Relaxed structures: P21/c BaO2H2(001) on Fd-3m Si(111)

1 cell of BaO2H2(001) on 4 of Si(111), with [100] along [1-21]; the film is strained by −0.7% and −1.4% in the plane and +1.2% along its normal. The learned potential PET-MAD placed the film on the substrate, for up to three pairs of terminations. DFT then relaxed up to 6 Å on each side of the interface, with the rest of the substrate held and the rest of the film rigid, and the same atoms of each slab alone.

The interface (16 Ba, 36 H, 32 O and 64 Si atoms), relaxed in r2SCAN+rVV10:
148
Lattice="0 6.6516 0 -7.6806 0 0 0 0 57.6" pbc="T T F"
H -7.669 0.006 6.696
H -3.829 0.006 6.696
H -5.749 3.332 6.696
H -1.909 3.332 6.696
Si -7.672 0.004 8.19
Si -3.832 0.004 8.19
Si -5.752 3.33 8.19
Si -1.912 3.33 8.19
Si -5.753 1.111 8.946
Si -1.913 1.111 8.946
Si -7.673 4.437 8.946
Si -3.833 4.437 8.946
Si -5.751 1.112 11.295
Si -1.911 1.112 11.295
Si -7.671 4.438 11.295
Si -3.831 4.438 11.295
Si -7.671 2.22 12.075
Si -3.831 2.22 12.075
Si -5.751 5.546 12.075
Si -1.911 5.546 12.075
Si -3.84 2.217 14.421
Si 0 2.217 14.421
Si -5.76 5.543 14.421
Si -1.92 5.543 14.421
Si -3.84 0 15.205
Si 0 0 15.205
Si -5.76 3.326 15.205
Si -1.92 3.326 15.205
Si -3.84 0 17.557
Si 0 0 17.557
Si -5.76 3.326 17.557
Si -1.92 3.326 17.557
Si -5.76 1.109 18.341
Si -1.92 1.109 18.341
Si -3.84 4.434 18.341
Si 0 4.434 18.341
Si -5.76 1.109 20.693
Si -1.92 1.109 20.693
Si -3.84 4.434 20.693
Si 0 4.434 20.693
Si -3.84 2.217 21.477
Si 0 2.217 21.477
Si -5.76 5.543 21.477
Si -1.92 5.543 21.477
Si -3.84 2.217 23.828
Si 0 2.217 23.828
Si -5.76 5.543 23.828
Si -1.92 5.543 23.828
Si -3.84 0 24.612
Si 0 0 24.612
Si -5.76 3.326 24.612
Si -1.92 3.326 24.612
Si -7.677 0.005 26.97
Si -5.757 3.329 26.968
Si -1.937 3.333 26.966
Si -3.824 6.644 26.978
Si -5.753 1.109 27.735
Si -0.01 4.429 27.724
Si -1.9 1.13 27.766
Si -3.848 4.435 27.78
Si -5.697 1.086 30.115
Si -3.808 4.391 30.129
Si -0.101 4.501 30.098
Si -2.051 1.057 30.167
Si -0.044 2.19 30.363
Si -5.769 5.483 30.856
Si -3.88 2.229 31.078
Si -1.976 5.56 31.068
O -5.807 5.5 32.529
H -6.287 2.678 32.995
H -5.122 4.934 33.016
H -1.674 0.244 33.513
Ba -1.572 3.274 33.517
O -6.537 2.555 33.922
H -4.666 3.584 34.073
O -4.125 4.382 34.189
Ba -4.547 0.529 34.319
O -1.89 0.813 34.27
H -7.18 0.145 35.103
H -3.638 5.062 35.902
O -6.7 6.53 35.9
H -3.542 2.805 36.129
O -1.409 3.496 36.105
Ba -6.381 3.843 36.217
H -1.898 4.324 36.242
O -4.207 2.188 36.468
O -3.473 5.625 36.681
Ba -1.454 0.804 36.912
Ba -5.26 0.447 38.199
O -7.183 2.182 38.429
H -5.992 3.591 38.785
O -5.552 4.465 38.79
H -7.348 5.288 38.755
Ba -2.901 4.028 38.898
O -0.571 5.609 38.894
O -2.845 1.349 39.128
H -7.641 2.721 39.1
H -2.957 0.555 39.707
H -0.638 4.328 40.093
H -3.633 2.156 40.701
O -0.745 3.532 40.669
Ba -0.693 0.854 40.903
O -3.023 5.931 40.904
O -5.721 0.411 41.009
H -5.291 1.29 41.013
H -3.928 6.249 41.043
O -4.043 2.696 41.4
Ba -6.011 4.438 41.596
Ba -2.167 4.125 42.871
O -0.219 5.846 43.108
H -1.561 0.637 43.497
O -1.813 1.571 43.472
H -0.04 2.265 43.453
Ba -4.516 1.069 43.595
O -6.85 2.695 43.571
H -7.457 6.477 43.706
O -4.552 5.061 43.779
H -4.514 4.262 44.354
H -6.758 1.419 44.793
O -6.721 0.621 45.37
H -3.819 5.855 45.443
O -4.417 2.984 45.581
Ba -6.757 4.615 45.557
H -3.549 3.419 45.699
O -1.774 4.111 45.68
H -2.034 5.043 45.653
O -3.378 6.469 46.06
Ba -1.432 1.546 46.213
Ba -5.321 1.165 47.591
O -7.324 2.997 47.873
H -5.665 4.27 48.12
O -0.47 6.514 48.051
O -5.381 5.189 48.229
Ba -2.61 4.812 48.328
O -2.855 2.065 48.367
H -7.463 5.912 48.363
H -7.47 3.724 48.497
H -2.965 1.261 48.921
H -3.637 2.775 49.848
Ba -0.751 1.661 50.114
O -2.995 6.65 50.211
O -0.376 4.305 50.444
O -5.94 1.077 50.478
O -3.908 3.32 50.601
H -3.534 0.629 50.707
H -5.343 1.819 50.691
Ba -5.52 5.169 50.84
H -1.106 4.797 50.851

The strained slab of P21/c BaO2H2(001) alone (16 Ba, 32 H and 32 O atoms), relaxed in r2SCAN+rVV10:
80
Lattice="0 6.6516 0 -7.6806 0 0 0 0 32" pbc="T T F"
H -6.908 5.586 7.057
H -4.743 4.011 7.445
O -7.502 5.688 7.808
H -1.329 0.483 7.909
Ba -1.511 3.684 7.869
H -7.17 1.563 7.982
O -4.116 4.508 7.986
O -6.673 2.389 8.062
O -1.992 1.114 8.238
Ba -4.536 0.507 8.535
H -7.024 6.382 9.327
Ba -6.044 3.925 10.129
O -6.626 6.58 10.206
H -3.345 2.884 10.283
H -3.021 5.1 10.291
O -1.345 3.764 10.414
O -4.023 2.252 10.559
O -3.544 5.769 10.755
Ba -1.365 0.918 11.01
H -0.996 4.403 11.054
Ba -5.239 0.495 12.343
O -7.172 2.216 12.545
H -5.991 3.637 12.883
O -5.552 4.511 12.888
H -7.347 5.334 12.853
Ba -2.901 4.074 12.996
O -0.571 5.655 12.992
O -2.845 1.395 13.226
H -7.64 2.767 13.198
H -2.957 0.602 13.806
H -0.638 4.374 14.191
H -3.633 2.202 14.799
O -0.745 3.578 14.767
Ba -0.692 0.9 15.001
O -3.023 5.977 15.002
O -5.721 0.457 15.107
H -5.291 1.336 15.111
H -3.928 6.295 15.142
O -4.043 2.742 15.498
Ba -6.01 4.484 15.694
Ba -2.167 4.17 16.969
O -0.219 5.892 17.206
H -1.561 0.684 17.595
O -1.813 1.617 17.57
H -0.039 2.311 17.551
Ba -4.516 1.115 17.693
O -6.849 2.741 17.669
H -7.456 6.523 17.804
O -4.551 5.107 17.878
H -4.514 4.308 18.452
H -6.757 1.465 18.891
O -6.721 0.666 19.468
H -3.818 5.901 19.541
O -4.417 3.03 19.679
Ba -6.757 4.662 19.655
H -3.548 3.465 19.797
O -1.773 4.157 19.778
H -2.033 5.089 19.751
O -3.378 6.515 20.158
Ba -1.432 1.592 20.311
Ba -5.32 1.211 21.689
O -7.323 3.043 21.971
O -0.469 6.56 22.149
H -5.664 4.316 22.218
O -5.381 5.235 22.327
Ba -2.61 4.858 22.427
O -2.854 2.111 22.466
H -7.463 5.958 22.461
H -7.47 3.77 22.595
H -2.964 1.307 23.019
H -3.637 2.821 23.946
Ba -0.75 1.707 24.212
O -2.995 0.045 24.309
O -0.376 4.351 24.542
O -5.939 1.123 24.576
O -3.907 3.366 24.699
H -3.534 0.675 24.805
H -5.342 1.865 24.79
H -1.105 4.843 24.949
Ba -5.52 5.215 24.938
